Relaxed point defects in Y5ZrN6 (C2/m)

Each is one defect in a periodic cell, named by the atoms that it adds and removes. Nearby atoms may have rearranged, and its site needn't be the most stable one. Unless it was free, the lattice is the bulk crystal's, which may come from another functional.

One interstitial He atom (HeN24Y20Zr4), relaxed in r2SCAN with the lattice free:
49
Lattice="4.9386 5.1378 -5.5876 4.9396 -5.1336 -5.5829 -6.9224 -5.1326 -5.5912" pbc="T T T"
Y 1.964 -3.413 -14.001
N 2.906 -1.629 -12.651
N -0.032 -6.769 -12.646
N 3.03 -5.132 -12.645
N -0.062 -3.488 -12.645
Y 0.986 -5.124 -11.196
Y 3.938 -3.423 -11.206
Y 0.981 -1.693 -11.202
Y 6.845 -1.679 -11.243
N -0.962 -8.616 -9.775
N 2.007 -6.765 -9.766
N -1.073 -5.126 -9.779
N 2.012 -3.479 -9.762
N 4.975 -1.631 -9.777
N 1.896 0.011 -9.763
N -0.887 -1.607 -9.729
N 7.767 0.054 -9.732
Y -0.017 -6.835 -8.42
Zr -2.99 -5.126 -8.424
Zr 2.969 -5.139 -8.42
Y -0.004 -3.41 -8.411
Y 5.931 -3.408 -8.42
Y -2.971 -1.703 -8.356
Y 2.962 -1.7 -8.412
Zr -0.004 -0.01 -8.423
Zr 5.937 0.018 -8.432
Y 2.956 1.728 -8.415
N -4.885 -5.12 -7.05
N 1.052 -5.13 -7.055
N -2.027 -3.473 -7.059
N 3.924 -3.48 -7.053
N 0.952 -1.63 -7.058
N 4.037 0.009 -7.051
N 0.94 1.671 -7.051
N 3.892 3.533 -7.143
Y -1.01 -5.118 -5.618
Y 4.982 -5.082 -5.65
Y -3.952 -3.417 -5.612
Y 1.969 -3.418 -5.615
Y -0.985 -1.696 -5.614
Y 4.938 -1.703 -5.619
Y 1.967 0.01 -5.615
Y 4.963 1.645 -5.638
He 3.953 3.414 -4.93
N 0.035 -3.482 -4.178
N 2.999 -1.633 -4.171
N -0.091 0.008 -4.185
N 2.988 1.575 -4.134
Y 0.976 -1.704 -2.825

One interstitial H atom (HN36Y30Zr6), relaxed in r2SCAN with the lattice free:
73
Lattice="-6.9129 -5.1298 -5.5843 0 -10.2629 0.003 2.9651 15.3895 16.7483" pbc="T T T"
N -5.878 -6.775 -4.159
N -5.899 -13.745 -4.144
N -6.023 -10.272 -4.141
Y -4.943 -11.975 -2.79
Y -4.938 -8.56 -2.794
Zr -4.922 -5.119 -2.813
N -3.981 -6.776 -1.451
N -3.877 -10.274 -1.43
N -3.995 -3.483 -1.436
Y -5.923 -10.264 -0.004
Y -2.961 -8.563 -0.011
Y -5.927 -6.833 -0.018
Y -2.961 -5.134 -0.014
Y -2.961 -1.707 -0.007
N -4.891 -8.63 1.424
N -1.934 -6.773 1.427
N -5.01 -5.13 1.409
N -1.931 -3.496 1.437
N -4.892 -1.641 1.44
N -2.054 -0.001 1.433
Y -3.952 -6.843 2.774
Zr -0.983 -5.132 2.781
Y -3.949 -3.426 2.787
Y -0.989 -1.71 2.786
Zr -3.953 -0.001 2.789
Y -0.989 1.705 2.782
N -2.885 -5.134 4.136
N -0.044 -3.496 4.134
N -3.004 -1.646 4.134
N 0.069 -0.003 4.142
N -3.014 1.632 4.135
N -0.043 3.489 4.13
Y -1.977 -3.433 5.578
Y -1.981 0 5.58
Y 0.985 1.695 5.575
Y -1.967 3.427 5.577
N -3.912 -3.502 7.013
N -0.957 -1.648 6.996
N -4.03 -0.002 7.015
N -0.94 1.646 7.011
N -1.049 5.129 7.014
N -3.762 3.508 7.085
Y -2.957 -1.72 8.371
Zr 0.013 -0.024 8.369
Y -2.951 1.703 8.37
Y 0.011 3.413 8.37
Zr -2.96 5.101 8.354
Y 0.001 6.841 8.358
N 0.937 8.647 9.553
N -1.887 -0.013 9.724
N 0.958 1.632 9.726
N -2.003 3.485 9.727
N 1.079 5.132 9.725
N -2.001 6.786 9.731
Y -3.946 -0.008 11.16
Y -0.987 1.706 11.167
Y -3.949 3.42 11.155
Y 1.975 3.418 11.164
Y -0.985 5.121 11.164
Y -3.938 6.828 11.16
Y 1.964 6.843 11.169
Y -0.95 8.56 11.167
Y 1.966 10.226 11.163
H 1.001 8.538 11.844
N 0.04 3.479 12.608
N -0.006 6.633 12.669
N -0.166 10.36 12.658
Zr 0.972 5.127 13.938
Y 0.991 8.544 13.912
Y 0.99 11.972 13.956
N 1.938 6.77 15.303
N 2.06 10.251 15.3
N 1.949 13.736 15.318

One interstitial S atom (N36SY30Zr6), relaxed in r2SCAN with the lattice free:
73
Lattice="-6.9591 -5.1373 -5.5812 0.0056 -10.277 -0.0045 2.903 15.4212 16.8317" pbc="T T T"
N -5.887 -13.728 -4.166
N -6.016 -10.251 -4.161
N -5.908 -6.74 -4.154
Y -4.938 -11.923 -2.808
Zr -4.974 -5.103 -2.825
Y -5.102 -8.538 -2.727
N -3.355 -10.298 -1.796
N -4.005 -6.77 -1.458
N -4.002 -3.424 -1.466
N -4.474 -10.23 -1.088
Y -2.995 -8.568 -0.071
Y -5.979 -6.794 -0.004
Y -2.975 -5.089 -0.026
Y -5.977 -3.389 -0.027
Y -3.011 -1.646 -0.046
N -1.956 -6.752 1.397
N -5.074 -5.095 1.42
N -1.963 -3.444 1.395
N -2.091 0.035 1.379
N -4.966 -8.579 1.484
N -4.97 -1.621 1.49
Y -3.984 -6.814 2.745
Zr -1.044 -5.119 2.786
Y -3.991 -3.381 2.763
Y -1.019 -1.67 2.753
Zr -4.015 0.025 2.757
Y -0.994 1.756 2.757
N -2.911 -5.102 4.108
N -0.135 -3.434 4.127
N -3.037 -1.607 4.119
N 0.095 0.041 4.113
N -3.016 1.679 4.111
N -0.13 3.515 4.118
Y -4.861 1.749 5.482
Y -5.001 -5.107 5.585
Y -2.036 -3.378 5.56
Y -4.985 -1.679 5.566
Y -1.97 0.03 5.555
Y -2.023 3.463 5.571
Y 0.793 5.178 5.695
N -3.955 -3.468 7.027
N -0.958 -1.608 7.01
N -3.997 0.024 6.985
N -0.955 1.683 7.011
N -3.957 3.547 7.029
N -1.171 5.175 7.067
Y -2.947 -1.703 8.363
Zr 0.009 0.056 8.354
Y -2.99 1.761 8.384
Y -0.021 3.433 8.384
Zr -3.008 5.191 8.361
Y -0.02 6.906 8.408
N -1.928 0.06 9.728
N 0.931 1.667 9.712
N -2.064 3.514 9.733
N 1.07 5.17 9.706
N -2.058 6.809 9.738
N 0.932 8.686 9.716
Y -1.092 5.07 11.096
Y -1.084 8.721 11.119
Y -4.014 0.057 11.217
Y -1.018 1.752 11.208
Y -4.035 3.46 11.222
Y -4.026 6.891 11.208
N 0.057 3.461 12.546
S -0.003 6.865 12.59
N -0.12 10.326 12.641
Zr 1.214 5.032 13.994
Y 0.959 12.021 13.979
Y 1.021 8.716 14.075
N 2.02 13.764 15.331
N 2.013 6.854 15.356
N 2.014 10.339 15.369

One interstitial F atom (FN36Y30Zr6), relaxed in r2SCAN with the lattice free:
73
Lattice="-6.9299 -5.1396 -5.5984 0.0024 -10.2914 0.0083 2.9714 15.4229 16.788" pbc="T T T"
Y -6.926 -11.998 -5.586
N -5.899 -6.792 -4.176
N -5.927 -13.771 -4.146
N -6.043 -10.299 -4.144
Y -4.959 -12.005 -2.787
Y -4.951 -8.586 -2.796
Zr -4.93 -5.11 -2.827
N -3.89 -10.31 -1.418
N -3.982 -6.798 -1.443
N -4.01 -3.483 -1.429
Y -5.935 -10.29 0.003
Y -0.019 -10.289 -0.001
Y -2.973 -8.592 0.006
Y -5.935 -6.848 -0.026
Y -2.977 -5.143 0.003
Y -2.97 -1.715 -0.012
N -4.896 -8.659 1.428
N -1.938 -6.789 1.442
N -5.014 -5.134 1.4
N -1.934 -3.507 1.445
N -4.901 -1.642 1.448
N -2.061 -0.003 1.438
Y -3.964 -6.865 2.776
Zr -0.983 -5.148 2.792
Y -3.949 -3.425 2.783
Y -0.987 -1.715 2.792
Zr -3.953 -0.016 2.78
Y -0.995 1.711 2.794
N -0.039 -3.506 4.148
N -3.006 -1.652 4.137
N -3.023 1.628 4.146
N -0.042 3.501 4.138
N -2.897 -5.141 4.155
N 0.057 -0.004 4.162
Y -4.891 -5.117 5.55
Y -1.962 -3.434 5.595
Y -4.946 -1.728 5.592
Y -1.965 -0.01 5.591
Y -4.915 1.618 5.572
Y 0.986 1.698 5.59
Y -1.962 3.436 5.602
N -3.921 -3.51 7.019
N -0.964 -1.657 7.004
N -4.033 -0.011 7.025
N -0.94 1.654 7.02
N -1.038 5.147 7.031
N -3.686 3.528 7.143
Y -2.978 -1.728 8.385
Zr 0.025 -0.037 8.374
Y -2.948 1.707 8.396
Y 0.015 3.417 8.394
Zr -2.953 5.093 8.37
Y 0.002 6.863 8.371
N 0.931 8.689 9.472
N -1.904 -0.018 9.753
N 0.975 1.639 9.755
N -2 3.491 9.763
N 1.086 5.134 9.751
N -1.999 6.823 9.772
Y -0.992 1.709 11.204
Y -0.991 5.128 11.203
Y -1.047 8.595 11.151
F 1.005 8.546 11.862
N 0.044 3.473 12.645
N -0.228 10.443 12.728
N -0.035 6.564 12.75
Zr 0.948 5.126 13.971
Y 0.993 8.556 14.035
Y 0.984 11.993 13.989
N 2.059 10.263 15.346
N 1.941 6.791 15.356
N 1.953 13.752 15.363
Y 2.969 11.976 16.782

One interstitial O atom (N36OY30Zr6), relaxed in r2SCAN with the lattice free:
73
Lattice="-6.9312 -5.1415 -5.5988 0.003 -10.2974 0.0096 2.9647 15.4297 16.7972" pbc="T T T"
N -5.899 -6.79 -4.155
N -5.94 -13.773 -4.149
N -6.049 -10.306 -4.142
Y -4.96 -12.014 -2.784
Y -4.955 -8.594 -2.79
Zr -4.931 -5.12 -2.827
N -3.894 -10.321 -1.403
N -4.001 -6.796 -1.448
N -4.01 -3.475 -1.415
Y -5.936 -10.296 0.007
Y -0.006 -10.3 0.001
Y -2.971 -8.596 -0.001
Y -0.001 -6.862 0.003
Y -5.945 -6.848 -0.026
Y -2.976 -5.146 -0.005
Y -2.97 -1.714 -0.004
N -4.895 -8.669 1.426
N -1.939 -6.795 1.433
N -5.008 -5.129 1.39
N -1.936 -3.512 1.449
N -2.063 -0.002 1.442
N -4.905 -1.642 1.456
Y -3.967 -6.868 2.768
Zr -0.989 -5.151 2.793
Y -3.958 -3.432 2.791
Y -0.991 -1.716 2.798
Zr -3.964 -0.009 2.79
Y -0.999 1.713 2.793
N -2.889 -5.157 4.149
N -3.018 -1.653 4.144
N -3.026 1.637 4.142
N -0.041 3.503 4.134
N -0.049 -3.509 4.153
N 0.041 -0.002 4.171
Y -4.928 -5.166 5.579
Y -1.974 -3.442 5.601
Y -1.98 -0.006 5.596
Y -4.944 1.66 5.598
Y 0.984 1.696 5.593
Y -1.959 3.438 5.606
N -3.925 -3.51 7.039
N -0.981 -1.661 6.995
N -4.041 -0.016 7.046
N -0.945 1.657 7.015
N -1.035 5.156 7.028
N -3.637 3.531 7.173
Y -2.977 -1.732 8.402
Zr 0.018 -0.035 8.382
Y -2.949 1.706 8.406
Y 0.011 3.419 8.4
Zr -2.955 5.098 8.38
Y -0.002 6.866 8.37
N 0.929 -1.6 9.421
N 1.075 5.134 9.749
N -1.9 -0.012 9.757
N 0.96 1.64 9.754
N -2 3.489 9.78
N -1.994 6.818 9.782
Y -1 1.712 11.215
Y 1.978 3.412 11.201
Y -0.998 5.124 11.212
Y -3.958 6.842 11.195
Y -0.994 8.594 11.178
O 1.004 8.548 11.862
N 0.04 3.466 12.657
N -0.067 6.519 12.783
N -0.258 10.494 12.76
Zr 0.944 5.128 13.983
Y 0.99 8.56 13.981
Y 0.979 12.003 14.003
N 1.941 6.779 15.364
N 2.062 10.276 15.355
N 1.96 13.75 15.388

One interstitial C atom (CN36Y30Zr6), relaxed in r2SCAN with the lattice free:
73
Lattice="-6.9082 5.0947 -5.5899 -0.0464 -10.3241 -0.0665 2.948 -15.3644 16.7098" pbc="T T T"
Y -6.84 -1.591 -5.522
N -5.882 3.483 -4.162
N -5.862 -3.588 -4.133
N -5.986 0.033 -4.117
Zr -4.982 -5.198 -2.89
Y -4.948 -1.772 -2.818
Y -4.921 1.676 -2.821
N -3.993 -6.855 -1.499
N -4.007 -3.552 -1.476
N -3.985 -0.108 -1.473
Y -2.982 -8.646 -0.109
Y -5.943 -6.901 -0.08
Y -2.968 -5.172 -0.055
Y -5.944 -3.492 -0.065
Y -2.967 -1.735 -0.05
Y -5.913 -0.03 -0.042
N -2.087 -10.315 1.334
N -4.92 -8.685 1.34
N -5.043 -5.178 1.376
N -1.952 -3.499 1.407
N -4.894 -1.66 1.41
N -1.934 -6.723 1.47
Y -1.025 -12.024 2.705
Zr -3.989 -10.333 2.692
Y -1.014 -8.579 2.728
Y -3.963 -6.885 2.724
Y -3.956 -3.44 2.739
Zr -1.015 -5.13 2.777
N -3.042 -11.97 4.024
N -0.091 -13.794 4.058
N 0.049 -10.298 4.07
N -3.029 -8.668 4.055
N -0.073 -6.796 4.107
N -2.89 -5.142 4.108
Y -2.02 -13.753 5.484
Y -4.967 -12.048 5.457
Y -2.019 -10.306 5.506
Y -4.96 -8.619 5.501
Y -1.99 -6.849 5.545
Y -4.945 -5.167 5.53
N -4.032 -10.386 6.823
N -1.113 -15.45 6.918
N -3.944 -13.83 6.912
N -0.965 -11.932 6.948
N -0.973 -8.64 6.973
N -3.927 -6.81 6.975
Y -0.06 -17.161 8.256
Zr -2.989 -15.418 8.295
Y -0.03 -13.707 8.277
Y -3.003 -12.006 8.279
Zr -0.02 -10.278 8.304
Y -3.004 -8.564 8.331
N 0.883 -18.961 9.597
N -2.014 -17.027 9.608
N 1.046 -15.421 9.613
N -2.052 -13.794 9.594
N 0.931 -11.907 9.65
N -1.935 -10.272 9.652
Y -1.038 -18.875 11.055
Y -0.99 -15.405 11.055
Y -0.993 -11.975 11.112
N -0.059 -17.171 12.412
N -0.057 -13.759 12.409
N -0.125 -20.597 12.483
Zr 0.904 -15.535 13.774
Y 0.953 -22.291 13.861
Y 0.951 -18.873 13.86
C 1.694 -14.132 14.924
N 2.037 -20.486 15.229
N 1.905 -17.158 15.218
N 2.17 -23.557 15.632
Y 2.928 -18.759 16.659
Y 2.938 -15.354 16.676

One interstitial Al atom (AlN36Y30Zr6), relaxed in r2SCAN with the lattice free:
73
Lattice="-6.9397 5.1457 -5.6086 0 -10.2915 0 2.9721 -15.4372 16.8267" pbc="T T T"
N -5.946 -3.501 -4.15
N -6.03 -0.002 -4.166
N -5.946 3.498 -4.15
Zr -4.963 -5.147 -2.782
Y -4.982 -1.725 -2.809
Y -4.982 1.721 -2.809
N -3.867 -0.002 -1.494
N -4.002 -6.791 -1.435
N -4.002 -3.504 -1.435
Y -2.95 -8.547 -0.076
Y -2.95 -1.748 -0.076
Y -5.876 -6.885 0.016
Y -0.005 -6.852 0.011
Y -2.964 -5.147 0.035
Y -5.876 -3.41 0.016
Y -0.005 -3.443 0.011
Y -0.018 -0.002 -0.015
N -2.057 -10.293 1.385
N -4.909 -8.649 1.394
N -4.909 -1.646 1.394
N -1.951 -6.802 1.473
N -5.005 -5.147 1.506
N -1.951 -3.492 1.473
Zr -3.957 -10.293 2.353
Y -0.981 -12.007 2.813
Y -0.981 -8.58 2.813
Y -3.948 -6.865 2.831
Zr -1.007 -5.147 2.805
Y -3.948 -3.43 2.831
N -0.068 -13.774 4.17
N -3.071 -11.837 4.239
N 0.118 -10.293 4.175
N -3.071 -8.749 4.239
N -0.068 -6.812 4.17
N -2.894 -5.147 4.183
Al -3.95 -10.293 4.863
Y 0.967 -5.147 5.523
Y -1.967 -13.74 5.642
Y -1.967 -6.846 5.642
Y -1.584 -10.293 5.753
N -3.977 -10.293 6.798
N -1.068 -15.439 7.071
N -3.925 -13.814 7.092
N -0.901 -11.989 7.094
N -0.901 -8.598 7.094
N -3.925 -6.772 7.092
Y 0.01 -17.151 8.44
Zr -2.969 -15.439 8.444
Y 0.01 -13.727 8.44
Y -2.967 -12.014 8.407
Y -2.967 -8.572 8.407
Zr 0.069 -10.293 8.493
N 0.943 -18.958 9.801
N -2.009 -17.096 9.778
N 1.206 -15.439 9.844
N -2.009 -13.782 9.778
N 0.943 -11.919 9.801
N -1.92 -10.293 9.757
Y -1.064 -18.907 11.241
Y -1.02 -15.439 11.247
Y -1.064 -11.971 11.241
Y 1.961 -20.585 11.264
Y 1.807 -17.455 11.383
Y 1.807 -13.423 11.383
N -0.096 -20.585 12.68
N -0.01 -17.1 12.696
N -0.01 -13.778 12.696
Y 0.959 -22.258 14.079
Y 0.959 -18.911 14.079
Zr 0.91 -15.439 14.055
N 1.946 -24.1 15.341
N 1.946 -17.07 15.341
N 2.065 -20.585 15.404

One interstitial Cl atom (ClN36Y30Zr6), relaxed in r2SCAN with the lattice free:
73
Lattice="-6.9446 -5.1318 -5.5869 0.0073 -10.2686 -0.0043 2.8892 15.4078 16.8552" pbc="T T T"
N -5.814 -13.697 -4.26
N -5.982 -10.214 -4.17
N -5.806 -6.783 -4.249
Zr -4.848 -5.282 -3.091
Y -4.98 -11.807 -2.917
Y -4.884 -8.533 -2.803
N -3.87 -6.797 -1.463
N -3.859 -10.247 -1.438
Cl -3.913 -3.397 -1.417
Y -5.917 -10.235 0.012
Y -2.934 -8.521 -0.004
Y -5.939 -6.762 -0.014
Y -2.837 -5.229 0.109
Y -2.858 -1.535 0.132
N -5.019 -5.09 1.415
N -4.922 -1.622 1.444
N -4.907 -8.576 1.45
N -1.888 -6.769 1.469
N -1.901 -3.444 1.463
N -1.995 0.057 1.484
Y -3.964 -6.826 2.816
Zr -0.983 -5.07 2.839
Y -3.964 -3.374 2.801
Y -0.939 1.72 2.83
Y -0.957 -1.634 2.866
Zr -4.004 0.066 2.881
N 0.608 0.032 3.786
N -2.853 -5.093 4.157
N -0.012 -3.428 4.157
N -3.087 -1.615 4.177
N -3.096 1.695 4.176
N -0.007 3.503 4.168
N -0.461 0.052 4.58
Y -4.944 -5.104 5.595
Y -1.98 -3.381 5.623
Y -4.994 -1.676 5.609
Y -5 1.762 5.642
Y -2.012 3.479 5.621
Y -2.174 0.034 5.746
Y 0.822 1.724 5.725
N -3.918 -3.446 7.05
N -0.98 -1.626 7.124
N -4.138 0.038 7.125
N -0.999 1.708 7.126
N -3.931 3.53 7.07
N -1.091 5.172 7.064
Y -0.013 3.467 8.425
Zr -2.946 5.154 8.434
Y -0.004 6.888 8.387
Y -2.972 -1.683 8.451
Zr -0.037 0.018 8.454
Y -3.004 1.768 8.453
N -1.903 0.033 9.772
N 0.95 1.675 9.765
N -2.043 3.549 9.778
N 1.073 5.176 9.76
N -2.035 6.804 9.781
N 0.944 8.673 9.759
Y -3.97 0.057 11.198
Y -0.989 1.758 11.213
Y -3.981 3.452 11.238
Y -1.001 5.182 11.212
Y -0.978 8.549 11.16
Y -4.003 6.883 11.258
N -0.04 10.301 12.632
N 0.012 3.521 12.684
N 0.014 6.804 12.673
Y 1.15 12.019 13.933
Zr 0.968 5.157 14.036
Y 0.99 8.584 14.036
N 1.923 6.808 15.394
N 2.031 10.309 15.397
N 1.901 13.789 15.395

One interstitial P atom (N36PY30Zr6), relaxed in r2SCAN with the lattice free:
73
Lattice="6.9688 -5.1729 5.6006 6.9686 5.176 5.6037 -17.924 0.0004 0.0039" pbc="T T T"
Y -11.929 0.006 0.012
Y -5.975 -0.001 0.073
Y -0.014 0.009 0.056
N -14.021 0.042 1.49
N -8.034 0.007 1.499
N -2.038 -0.007 1.454
Y -6.946 -1.743 2.819
Y -1.006 -1.718 2.836
Zr -9.945 0.04 2.81
Zr -3.993 -0.027 2.831
Y -12.956 1.722 2.826
Y -0.988 1.722 2.831
Y -12.883 -1.606 2.919
Zr 1.981 0.008 2.857
Y -6.954 1.719 3.017
N -5.718 -0.185 4.033
N -5.925 3.731 4.043
N -9.219 1.602 4.062
N -11.971 -3.527 4.23
N -6.005 -3.509 4.184
N -0.068 -3.521 4.224
N -9.023 -1.702 4.167
N -2.986 -1.682 4.194
N 2.933 -1.643 4.217
N -11.892 0.018 4.227
N 0.09 -0.004 4.198
N -2.962 1.649 4.159
N 2.941 1.65 4.189
N -11.983 3.499 4.213
N -0.036 3.528 4.194
N -6.948 1.695 5.382
Y -7.962 -3.451 5.641
Y -1.974 -3.456 5.647
Y 3.98 -3.47 5.621
Y -4.962 -1.73 5.616
Y 6.94 -1.739 5.646
Y -8.11 -0.142 5.609
Y -1.94 -0.019 5.638
Y 3.97 0.008 5.648
Y -4.775 1.697 5.601
Y 1.006 1.719 5.637
Y 6.952 1.71 5.622
Y -1.954 3.475 5.638
Y -8.033 3.609 5.621
Y 0.999 -1.719 5.681
Y 3.981 3.451 5.655
N -0.955 1.676 7.043
N -3.947 -3.526 7.055
N 2.035 -3.525 7.096
N 8.01 -3.52 7.097
N -6.93 -1.713 7.081
N -0.936 -1.662 7.098
N 5.023 -1.652 7.084
N -4.012 -0.041 7.076
N 1.932 0.02 7.054
N 7.833 -0.024 7.097
N 5.015 1.648 7.093
P -6.951 1.686 7.068
N -3.915 3.526 7.057
N 2.05 3.496 7.052
N 7.979 3.553 7.108
Y -2.975 -1.74 8.416
Y 3.002 -1.712 8.419
Zr 0.046 -0.002 8.445
Zr 5.962 -0.012 8.433
Y -2.982 1.723 8.434
Y 3.007 1.724 8.435
Y 8.959 -1.727 8.454
Zr -5.913 -0.122 8.537
Y 8.824 1.738 8.536
N -1.919 0.038 9.766
N 4.085 0.006 9.788
N 10.037 -0.022 9.823

One interstitial B atom (BN36Y30Zr6), relaxed in r2SCAN with the lattice free:
73
Lattice="-6.9144 5.0948 -5.5972 -0.0505 -10.3376 -0.0737 2.9554 -15.3717 16.7195" pbc="T T T"
Y -6.944 -1.791 -5.64
N -5.958 -3.631 -4.177
N -6.016 -0.066 -4.155
N -5.876 3.456 -4.105
Zr -4.989 -5.246 -2.873
Y -4.974 -1.793 -2.833
Y -4.92 1.659 -2.796
N -4.032 -6.837 -1.482
N -4.013 -3.546 -1.484
N -3.893 0.063 -1.323
Y -5.958 -10.369 -0.094
Y -0.077 -10.36 -0.033
Y -3.011 -8.616 -0.032
Y -2.991 -5.178 -0.038
Y -0.031 -3.451 -0.028
Y -2.969 -1.716 -0.032
N -2.116 -10.341 1.404
N -4.94 -8.697 1.404
N -1.956 -6.794 1.428
N -5.039 -5.203 1.379
N -1.949 -3.533 1.433
N -4.899 -1.667 1.433
Y -1.04 -12.059 2.733
Zr -3.99 -10.339 2.721
Y -1.014 -8.607 2.76
Y -3.978 -6.904 2.756
Zr -1.001 -5.154 2.769
Y -3.966 -3.457 2.765
N -0.103 -13.84 4.066
N -3.051 -11.993 4.07
N 0.048 -10.316 4.097
N -3.039 -8.685 4.084
N -0.054 -6.8 4.121
N -2.892 -5.163 4.119
Y -2.029 -13.777 5.504
Y -4.972 -12.045 5.491
Y 0.953 -12.013 5.531
Y -2.022 -10.316 5.54
Y 0.967 -8.594 5.547
Y -1.986 -6.853 5.558
N -1.122 -15.469 6.948
N -3.982 -13.832 6.912
N -0.976 -11.972 6.951
N -3.939 -10.228 6.968
N -0.944 -8.64 6.977
N -3.917 -6.78 6.98
Y -0.056 -17.193 8.287
Zr -2.997 -15.479 8.307
Y -0.042 -13.739 8.31
Y -3.032 -12.019 8.309
Zr -0.014 -10.312 8.318
Y -2.977 -8.565 8.313
N 0.869 -19.047 9.547
N -2.104 -17.081 9.563
N -1.933 -10.381 9.6
N 1.026 -15.453 9.669
N -2.055 -13.825 9.652
N 0.925 -11.938 9.676
Y -1.147 -19.1 10.944
Y -1.029 -15.444 11.089
Y 1.939 -13.729 11.149
Y -0.998 -12.046 11.142
Y 1.953 -10.264 11.148
N -0.279 -17.577 12.078
N -0.159 -20.643 12.503
N 0.034 -13.63 12.589
B 0.24 -16.673 12.878
Y 0.932 -22.268 13.871
Y 0.938 -18.878 13.879
Zr 1.058 -15.201 14.088
N 1.96 -23.943 15.344
N 2.021 -20.532 15.25
N 1.995 -17.031 15.407
